Relaxed structures from a DFT study of the bcc W(110) / D513 Ni2Al3(11-20) junction

They can include metastable forms and reference structures, such as a clean host or a free molecule. Learned potentials proposed many of the starting structures, and made any amorphous part.

The stack (30 Al, 20 Ni and 45 W atoms), relaxed in r2SCAN under constraints:
95
Lattice="8.3541 0 0 -2.8148 7.8655 0 0 0 33" pbc="T T F"
W 0.923 1.311 6.5
W 3.708 1.311 6.5
W 6.493 1.311 6.5
W -0.015 3.933 6.5
W 2.77 3.933 6.5
W 5.554 3.933 6.5
W -0.953 6.555 6.5
W 1.831 6.555 6.5
W 4.616 6.555 6.5
W 0 0 8.715
W 2.785 0 8.715
W 5.569 0 8.715
W -0.938 2.622 8.715
W 1.846 2.622 8.715
W 4.631 2.622 8.715
W -1.877 5.244 8.715
W 0.908 5.244 8.715
W 3.693 5.244 8.715
W 0.926 1.315 10.938
W 3.71 1.311 10.94
W 6.496 1.312 10.936
W -0.016 3.934 10.935
W 2.768 3.931 10.94
W 5.555 3.935 10.938
W -0.952 6.556 10.938
W 1.831 6.555 10.936
W 4.617 6.555 10.933
W 0.016 0.001 13.147
W 5.577 0.004 13.144
W 7.411 2.613 13.146
W -1.869 5.238 13.147
W 0.907 5.243 13.143
W 3.693 5.234 13.147
W 2.781 0.012 13.152
W 1.839 2.624 13.16
W 4.623 2.623 13.15
W 3.678 1.345 15.335
W -0.019 3.913 15.304
W 5.549 3.928 15.345
W 4.668 6.544 15.302
W 1.872 6.613 15.319
W 0.877 1.287 15.383
W 6.464 1.259 15.355
W 2.784 4.009 15.388
W -0.887 6.552 15.378
Ni 2.262 1.031 17.542
Ni 4.89 0.836 17.562
Al 6.532 2.746 17.59
Al 0.98 3.096 17.578
Ni -0.812 4.908 17.554
Ni 4.97 4.986 17.563
Al 3.384 6.756 17.597
Al -2.227 7.141 17.595
Al 3.769 2.954 17.674
Al 0.632 6.771 17.691
Al 0.732 0.923 19.641
Al 3.561 0.957 19.636
Al 6.38 1.038 19.622
Ni 2.134 2.858 19.636
Ni -0.541 3.037 19.606
Al 6.298 4.892 19.618
Ni 4.842 6.792 19.615
Al 3.497 4.814 19.66
Al 0.773 4.993 19.68
Ni 2.178 6.928 19.653
Al 6.298 2.857 21.639
Al -1.996 6.952 21.641
Ni 4.899 0.895 21.652
Ni 2.218 1.051 21.655
Al 0.77 2.946 21.655
Al 3.605 3.013 21.659
Ni -0.7 4.828 21.657
Ni 4.994 4.984 21.655
Al 0.696 6.797 21.672
Al 3.531 6.865 21.66
Al 0.729 0.891 23.669
Al 3.557 0.973 23.669
Al 6.385 1.054 23.669
Ni 2.097 2.861 23.669
Ni -0.568 3.018 23.669
Al 3.498 4.824 23.669
Al 6.326 4.906 23.669
Al 0.801 4.987 23.669
Ni 4.867 6.793 23.669
Ni 2.202 6.95 23.669
Ni 4.889 0.894 25.688
Ni 2.224 1.051 25.688
Al 0.765 2.939 25.688
Al 6.29 2.858 25.688
Al 3.593 3.02 25.688
Ni -0.695 4.827 25.688
Ni 4.994 4.984 25.688
Al 0.706 6.791 25.688
Al 3.534 6.872 25.688
Al -1.992 6.953 25.688

The stack (30 Al, 20 Ni and 45 W atoms), relaxed in r2SCAN under constraints:
95
Lattice="8.3541 0 0 -2.8148 7.8655 0 0 0 33" pbc="T T F"
W 0.923 1.311 6.5
W 3.708 1.311 6.5
W 6.493 1.311 6.5
W -0.015 3.933 6.5
W 2.77 3.933 6.5
W 5.554 3.933 6.5
W -0.953 6.555 6.5
W 1.831 6.555 6.5
W 4.616 6.555 6.5
W 0 0 8.715
W 2.785 0 8.715
W 5.569 0 8.715
W -0.938 2.622 8.715
W 1.846 2.622 8.715
W 4.631 2.622 8.715
W -1.877 5.244 8.715
W 0.908 5.244 8.715
W 3.693 5.244 8.715
W 0.922 1.31 10.938
W 3.707 1.311 10.933
W 6.493 1.311 10.936
W -0.015 3.932 10.935
W 2.769 3.931 10.938
W 5.555 3.935 10.94
W -0.956 6.551 10.939
W 1.828 6.554 10.936
W 4.614 6.555 10.94
W 2.768 0.001 13.148
W -0.936 2.624 13.144
W 1.839 2.628 13.149
W 4.632 2.632 13.148
W 0.914 5.254 13.147
W 2.748 7.863 13.146
W -1.869 5.243 13.162
W 3.701 5.244 13.151
W -2.811 7.856 13.153
W 3.656 1.321 15.303
W 6.452 1.255 15.322
W 2.78 3.938 15.346
W -0.006 3.956 15.305
W 4.644 6.523 15.337
W 0.856 1.315 15.379
W 5.543 3.86 15.386
W -0.908 6.578 15.384
W 1.857 6.606 15.357
Ni -2.3 6.814 17.544
Al 2.191 0.705 17.594
Al 4.934 1.097 17.598
Ni 0.765 2.941 17.555
Ni 3.339 2.864 17.561
Al -1.023 4.752 17.577
Al 1.776 5.106 17.587
Ni 3.423 7.014 17.561
Al 7.688 1.07 17.694
Al 4.542 4.896 17.673
Ni 3.471 1.056 19.614
Al 2.013 2.954 19.617
Ni 0.498 4.811 19.605
Ni 6.178 4.989 19.636
Al 1.932 6.811 19.621
Al -0.774 6.925 19.64
Al 4.751 6.89 19.637
Ni 6.135 0.919 19.654
Al -0.817 2.855 19.679
Al 4.814 3.035 19.66
Al 1.955 0.896 21.641
Al 2.014 4.991 21.638
Al 4.782 0.983 21.659
Al 7.617 1.051 21.671
Ni 3.319 2.864 21.654
Ni 0.658 3.02 21.656
Al 4.707 4.835 21.659
Al -0.811 4.902 21.654
Ni -2.259 6.797 21.655
Ni 3.414 6.953 21.652
Ni 6.111 0.898 23.668
Ni 3.446 1.055 23.668
Al -0.842 2.861 23.668
Al 1.986 2.943 23.668
Al 4.815 3.024 23.668
Ni 0.526 4.831 23.668
Ni 6.216 4.988 23.668
Al 1.928 6.794 23.668
Al 4.756 6.875 23.668
Al -0.77 6.957 23.668
Al 1.95 0.895 25.687
Al 4.779 0.976 25.687
Al 7.607 1.058 25.687
Ni 3.319 2.864 25.687
Ni 0.654 3.021 25.687
Al 4.72 4.828 25.687
Al -0.806 4.909 25.687
Al 2.022 4.99 25.687
Ni -2.266 6.797 25.687
Ni 3.424 6.954 25.687

The stack (30 Al, 20 Ni and 45 W atoms), relaxed in r2SCAN under constraints:
95
Lattice="8.3541 0 0 -2.8148 7.8655 0 0 0 33" pbc="T T F"
W 0.923 1.311 6.5
W 3.708 1.311 6.5
W 6.493 1.311 6.5
W -0.015 3.933 6.5
W 2.77 3.933 6.5
W 5.554 3.933 6.5
W -0.953 6.555 6.5
W 1.831 6.555 6.5
W 4.616 6.555 6.5
W 0 0 8.715
W 2.785 0 8.715
W 5.569 0 8.715
W -0.938 2.622 8.715
W 1.846 2.622 8.715
W 4.631 2.622 8.715
W -1.877 5.244 8.715
W 0.908 5.244 8.715
W 3.693 5.244 8.715
W 0.923 1.312 10.935
W 3.708 1.31 10.938
W 6.493 1.311 10.938
W -0.015 3.933 10.938
W 2.769 3.934 10.937
W 5.555 3.933 10.934
W -0.953 6.557 10.936
W 1.831 6.554 10.94
W 4.616 6.553 10.936
W -0.937 2.621 13.149
W 1.845 2.623 13.141
W 4.632 2.618 13.141
W -1.863 5.25 13.146
W 5.527 7.857 13.146
W 2.777 0 13.161
W 0.91 5.25 13.152
W 3.7 5.244 13.157
W 2.751 7.861 13.151
W 0.88 1.29 15.3
W 2.8 3.944 15.345
W 5.602 3.947 15.299
W 1.827 6.56 15.347
W 3.686 1.321 15.354
W 6.442 1.316 15.351
W 0.043 3.924 15.356
W 4.621 6.536 15.374
W -0.969 6.562 15.379
Ni 0.328 2.547 17.55
Ni 6.099 2.623 17.548
Al 7.644 0.36 17.567
Al 2.044 0.778 17.588
Al 4.41 4.386 17.592
Al -1.196 4.807 17.57
Ni 3.142 6.375 17.557
Ni 0.491 6.636 17.557
Al 4.839 0.63 17.681
Al 1.621 4.517 17.686
Ni 0.535 0.705 19.604
Al 7.396 2.577 19.606
Ni 5.91 4.455 19.606
Al -1.011 6.459 19.628
Al 1.816 6.51 19.642
Al 4.64 6.567 19.625
Ni 3.205 0.546 19.65
Al 4.585 2.482 19.669
Al 1.857 2.675 19.672
Ni 3.242 4.608 19.653
Al 7.371 0.531 21.635
Al -0.925 4.625 21.636
Al 1.843 0.622 21.656
Al 4.677 0.687 21.666
Ni 0.373 2.501 21.653
Ni 6.071 2.656 21.652
Al 1.768 4.47 21.668
Al 4.602 4.534 21.657
Ni 3.158 6.435 21.654
Ni 0.473 6.587 21.654
Ni 3.17 0.533 23.667
Ni 0.505 0.69 23.667
Al 4.571 2.496 23.667
Al 7.4 2.578 23.667
Al 1.874 2.659 23.667
Ni 5.94 4.466 23.667
Ni 3.275 4.623 23.667
Al -1.013 6.429 23.667
Al 1.815 6.51 23.667
Al 4.643 6.592 23.667
Al 7.364 0.53 25.686
Al 1.838 0.611 25.686
Al 4.666 0.693 25.686
Ni 0.378 2.499 25.686
Ni 6.067 2.656 25.686
Al 1.779 4.463 25.686
Al 4.607 4.544 25.686
Al -0.918 4.625 25.686
Ni 3.148 6.432 25.686
Ni 0.483 6.589 25.686

The stack (30 Al, 20 Ni and 45 W atoms), relaxed in r2SCAN under constraints:
95
Lattice="8.3541 0 0 -2.8148 7.8655 0 0 0 33" pbc="T T F"
W 0.923 1.311 6.5
W 3.708 1.311 6.5
W 6.493 1.311 6.5
W -0.015 3.933 6.5
W 2.77 3.933 6.5
W 5.554 3.933 6.5
W -0.953 6.555 6.5
W 1.831 6.555 6.5
W 4.616 6.555 6.5
W 0 0 8.715
W 2.785 0 8.715
W 5.569 0 8.715
W -0.938 2.622 8.715
W 1.846 2.622 8.715
W 4.631 2.622 8.715
W -1.877 5.244 8.715
W 0.908 5.244 8.715
W 3.693 5.244 8.715
W 0.922 1.312 10.939
W 3.707 1.311 10.934
W 6.495 1.312 10.936
W -0.014 3.933 10.939
W 2.768 3.931 10.941
W 5.555 3.935 10.933
W -0.953 6.556 10.937
W 1.832 6.554 10.94
W 4.615 6.555 10.934
W 4.643 2.62 13.135
W 6.472 5.245 13.14
W -0.036 7.865 13.14
W 2.758 7.856 13.143
W 0 0.007 13.152
W -0.932 2.624 13.154
W 1.847 2.636 13.161
W 0.899 5.235 13.163
W 3.689 5.237 13.154
W 3.762 1.332 15.274
W 6.545 1.31 15.35
W 5.551 3.923 15.347
W 4.575 6.528 15.323
W -0.995 6.56 15.327
W 1.798 6.566 15.339
W 0.953 1.309 15.365
W -0.047 3.949 15.382
W 2.778 3.923 15.385
Ni 4.267 0.047 17.539
Al 5.324 2.271 17.537
Al 5.737 5.508 17.541
Ni 4.137 7.806 17.547
Al 2.663 1.923 17.579
Al -0.254 2.04 17.64
Ni 1.336 3.826 17.556
Al 2.938 5.698 17.591
Al 0.138 5.861 17.634
Ni -1.539 7.765 17.654
Ni 4.116 1.885 19.602
Ni 1.378 2.021 19.584
Al 0.006 3.999 19.606
Al 2.805 3.979 19.618
Ni -1.465 5.864 19.606
Ni 4.253 5.954 19.581
Al -0.035 7.781 19.636
Al 2.757 7.843 19.572
Al -0.02 0.093 19.683
Al 5.492 3.864 19.728
Ni 4.241 0.073 21.621
Al -0.058 1.895 21.647
Al 2.763 1.951 21.627
Ni 1.319 3.851 21.636
Ni -1.346 4.016 21.621
Al 2.727 5.808 21.615
Al 0.027 5.985 21.644
Ni 4.075 7.788 21.633
Al 5.606 2.031 21.656
Al 5.558 5.923 21.651
Al 0.041 0.08 23.651
Ni 4.107 1.887 23.651
Ni 1.443 2.044 23.651
Al -0.017 3.932 23.651
Al 5.509 3.85 23.651
Al 2.811 4.013 23.651
Ni -1.477 5.82 23.651
Ni 4.212 5.976 23.651
Al -0.076 7.783 23.651
Al 2.752 7.864 23.651
Ni 4.235 0.077 25.669
Al -0.053 1.884 25.669
Al 2.775 1.965 25.669
Al 5.603 2.047 25.669
Ni 1.315 3.853 25.669
Ni -1.35 4.01 25.669
Al 2.716 5.817 25.669
Al 5.545 5.898 25.669
Al 0.019 5.979 25.669
Ni 4.085 7.786 25.669

The stack (30 Al, 20 Ni and 45 W atoms), relaxed in r2SCAN under constraints:
95
Lattice="8.3541 0 0 -2.8148 7.8655 0 0 0 33" pbc="T T F"
W 0.923 1.311 6.5
W 3.708 1.311 6.5
W 6.493 1.311 6.5
W -0.015 3.933 6.5
W 2.77 3.933 6.5
W 5.554 3.933 6.5
W -0.953 6.555 6.5
W 1.831 6.555 6.5
W 4.616 6.555 6.5
W 0 0 8.715
W 2.785 0 8.715
W 5.569 0 8.715
W -0.938 2.622 8.715
W 1.846 2.622 8.715
W 4.631 2.622 8.715
W -1.877 5.244 8.715
W 0.908 5.244 8.715
W 3.693 5.244 8.715
W 0.924 1.311 10.942
W 3.711 1.31 10.939
W 6.489 1.311 10.937
W -0.017 3.935 10.939
W 2.77 3.932 10.943
W 5.555 3.931 10.939
W -0.951 6.555 10.937
W 1.828 6.557 10.939
W 4.613 6.554 10.941
W 8.351 0.002 13.14
W -0.936 2.618 13.146
W 1.847 2.621 13.148
W 3.693 5.245 13.149
W 6.47 5.247 13.144
W 2.787 0.01 13.158
W 4.62 2.622 13.159
W 0.92 5.243 13.153
W 2.755 7.858 13.16
W 6.481 1.304 15.328
W -0.006 3.93 15.314
W 5.551 3.947 15.325
W -0.941 6.584 15.308
W 0.896 1.287 15.368
W 3.695 1.311 15.368
W 2.781 3.928 15.375
W 1.845 6.544 15.37
W 4.627 6.564 15.379
Ni 1.674 2.401 17.406
Al -0.937 2.631 17.415
Al -1.781 5.285 17.382
Ni 5.529 7.84 17.41
Al 4.306 2.909 17.483
Al 1.246 4.912 17.462
Ni 3.927 5.406 17.464
Al 2.845 7.839 17.521
Al -0.146 7.859 17.557
Ni 6.921 3.965 19.512
Al 0.076 1.684 19.581
Al 2.762 1.871 19.57
Ni 1.323 3.812 19.61
Al 2.675 5.797 19.634
Al 5.497 5.979 19.581
Ni 4.013 7.758 19.625
Ni 1.38 7.853 19.583
Al 5.663 1.941 19.721
Ni 4.15 3.87 19.708
Al -0.014 5.908 19.727
Ni 4.072 1.87 21.603
Ni 1.402 1.963 21.614
Al -0.079 3.831 21.598
Ni -1.509 5.773 21.621
Ni 4.18 5.877 21.609
Al -0.112 7.747 21.64
Al 2.699 7.786 21.643
Al 8.336 0.014 21.658
Al 5.509 3.805 21.704
Al 2.718 3.958 21.691
Ni 4.196 0.017 23.65
Al -0.092 1.824 23.65
Al 2.737 1.905 23.65
Al 5.565 1.986 23.65
Ni 1.277 3.793 23.65
Ni -1.388 3.95 23.65
Al 2.678 5.756 23.65
Al 5.506 5.838 23.65
Al -0.02 5.919 23.65
Ni 4.046 7.726 23.65
Al 0.003 0.02 25.669
Ni 4.069 1.826 25.669
Ni 1.404 1.983 25.669
Al 5.47 3.79 25.669
Al -0.056 3.871 25.669
Al 2.773 3.953 25.669
Ni -1.516 5.759 25.669
Ni 4.174 5.916 25.669
Al -0.114 7.723 25.669
Al 2.714 7.804 25.669

The stack (30 Al, 20 Ni and 45 W atoms), relaxed in r2SCAN under constraints:
95
Lattice="8.3541 0 0 -2.8148 7.8655 0 0 0 33" pbc="T T F"
W 0.923 1.311 6.5
W 3.708 1.311 6.5
W 6.493 1.311 6.5
W -0.015 3.933 6.5
W 2.77 3.933 6.5
W 5.554 3.933 6.5
W -0.953 6.555 6.5
W 1.831 6.555 6.5
W 4.616 6.555 6.5
W 0 0 8.715
W 2.785 0 8.715
W 5.569 0 8.715
W -0.938 2.622 8.715
W 1.846 2.622 8.715
W 4.631 2.622 8.715
W -1.877 5.244 8.715
W 0.908 5.244 8.715
W 3.693 5.244 8.715
W 0.923 1.31 10.932
W 3.709 1.311 10.935
W 6.49 1.309 10.938
W -0.017 3.932 10.936
W 2.771 3.932 10.94
W 5.556 3.934 10.937
W -0.957 6.555 10.941
W 1.828 6.554 10.937
W 4.613 6.551 10.938
W 5.56 0.002 13.149
W 1.854 2.626 13.14
W 7.41 2.632 13.138
W 0.908 5.251 13.143
W 5.53 7.863 13.139
W 4.631 2.621 13.159
W -1.876 5.242 13.165
W 3.709 5.24 13.152
W -0.041 7.856 13.161
W 0.856 1.315 15.275
W 0 3.95 15.299
W 1.849 6.53 15.33
W 4.65 6.563 15.335
W 3.678 1.314 15.378
W 6.429 1.277 15.353
W 2.784 3.901 15.351
W 5.573 3.9 15.37
W -0.933 6.602 15.403
Al 7.778 0.63 17.528
Ni 0.543 2.828 17.538
Ni 3.226 6.894 17.543
Al 2.041 0.91 17.581
Al -0.98 4.908 17.61
Al 1.769 4.895 17.617
Al 4.662 5.022 17.592
Ni 0.658 6.989 17.551
Al 4.98 1.141 17.689
Ni 3.382 2.947 17.689
Ni 3.324 0.97 19.595
Ni 0.609 1.057 19.593
Al -0.834 2.971 19.56
Ni 6.05 4.85 19.633
Ni 3.36 4.98 19.588
Al -0.88 6.813 19.578
Al 1.931 6.903 19.618
Al 1.919 3.044 19.66
Al 4.748 6.954 19.674
Al 4.669 2.931 19.767
Al 7.48 0.917 21.639
Al 1.951 1.001 21.633
Ni 0.483 2.884 21.638
Ni 6.188 3.04 21.621
Al 1.884 4.852 21.64
Al -0.805 5.02 21.631
Ni 3.257 6.816 21.641
Ni 0.592 6.985 21.623
Al 4.789 1.066 21.669
Al 4.719 4.942 21.66
Ni 3.281 0.92 23.655
Ni 0.616 1.077 23.655
Al 4.682 2.883 23.655
Al -0.844 2.965 23.655
Al 1.985 3.046 23.655
Ni 6.051 4.853 23.655
Ni 3.386 5.01 23.655
Al -0.902 6.816 23.655
Al 1.926 6.897 23.655
Al 4.754 6.979 23.655
Al 7.474 0.917 25.674
Al 1.949 0.998 25.674
Al 4.777 1.08 25.674
Ni 0.489 2.886 25.674
Ni 6.178 3.043 25.674
Al 1.89 4.85 25.674
Al 4.718 4.931 25.674
Al -0.808 5.012 25.674
Ni 3.258 6.819 25.674
Ni 0.594 6.976 25.674

One of the parted halves (45 W atoms), relaxed in r2SCAN with the first 18 atoms held:
45
Lattice="8.3541 0 0 -2.8148 7.8655 0 0 0 33" pbc="T T F"
W 0.923 1.311 6.5
W 3.708 1.311 6.5
W 6.493 1.311 6.5
W -0.015 3.933 6.5
W 2.77 3.933 6.5
W 5.554 3.933 6.5
W -0.953 6.555 6.5
W 1.831 6.555 6.5
W 4.616 6.555 6.5
W 0 0 8.715
W 2.785 0 8.715
W 5.569 0 8.715
W -0.938 2.622 8.715
W 1.846 2.622 8.715
W 4.631 2.622 8.715
W -1.877 5.244 8.715
W 0.908 5.244 8.715
W 3.693 5.244 8.715
W 0.923 1.31 10.933
W 3.708 1.311 10.933
W 6.493 1.31 10.933
W -0.015 3.932 10.933
W 2.77 3.932 10.933
W 5.554 3.932 10.934
W -0.953 6.554 10.933
W 1.831 6.554 10.934
W 4.616 6.554 10.933
W 5.57 -0.001 13.16
W -0.938 2.621 13.16
W 1.847 2.621 13.161
W 4.631 2.621 13.16
W -1.876 5.243 13.16
W 0.908 5.243 13.16
W 3.693 5.243 13.161
W -2.815 7.864 13.16
W -0.03 7.864 13.16
W 0.923 1.31 15.279
W 3.709 1.309 15.281
W 6.492 1.31 15.281
W -0.015 3.932 15.281
W 2.769 3.931 15.28
W 5.555 3.931 15.28
W -0.952 6.553 15.281
W 1.831 6.553 15.281
W 4.616 6.554 15.28

One of the parted halves (30 Al and 20 Ni atoms), relaxed in r2SCAN with the first 20 atoms held:
50
Lattice="8.3541 0 0 -2.8148 7.8655 0 0 0 33" pbc="T T F"
Al 0.729 0.891 23.669
Al 3.557 0.973 23.669
Al 6.385 1.054 23.669
Ni 2.097 2.861 23.669
Ni -0.568 3.018 23.669
Al 3.498 4.824 23.669
Al 6.326 4.906 23.669
Al 0.801 4.987 23.669
Ni 4.867 6.793 23.669
Ni 2.202 6.95 23.669
Ni 4.889 0.894 25.688
Ni 2.224 1.051 25.688
Al 0.765 2.939 25.688
Al 6.29 2.858 25.688
Al 3.593 3.02 25.688
Ni -0.695 4.827 25.688
Ni 4.994 4.984 25.688
Al 0.706 6.791 25.688
Al 3.534 6.872 25.688
Al -1.992 6.953 25.688
Al 0.765 2.94 17.567
Al 6.262 2.859 17.603
Al 3.622 3.018 17.603
Al 0.675 6.793 17.604
Al 3.533 6.87 17.567
Al -1.965 6.952 17.602
Ni 4.859 0.882 17.685
Ni 2.253 1.063 17.685
Ni -0.725 4.816 17.686
Ni 5.023 4.995 17.686
Al 0.732 0.891 19.602
Al 6.382 1.054 19.602
Al 3.501 4.824 19.602
Al 0.798 4.987 19.602
Al 3.557 0.973 19.652
Ni 2.09 2.874 19.655
Ni -0.561 3.004 19.655
Al 6.326 4.906 19.652
Ni 4.859 6.807 19.655
Ni 2.208 6.937 19.655
Al 6.292 2.852 21.648
Al 3.591 3.026 21.649
Al 0.707 6.785 21.648
Al -1.994 6.959 21.648
Ni 4.893 0.898 21.657
Ni 2.22 1.047 21.657
Al 0.764 2.939 21.656
Ni -0.691 4.831 21.657
Ni 4.99 4.98 21.657
Al 3.534 6.872 21.656
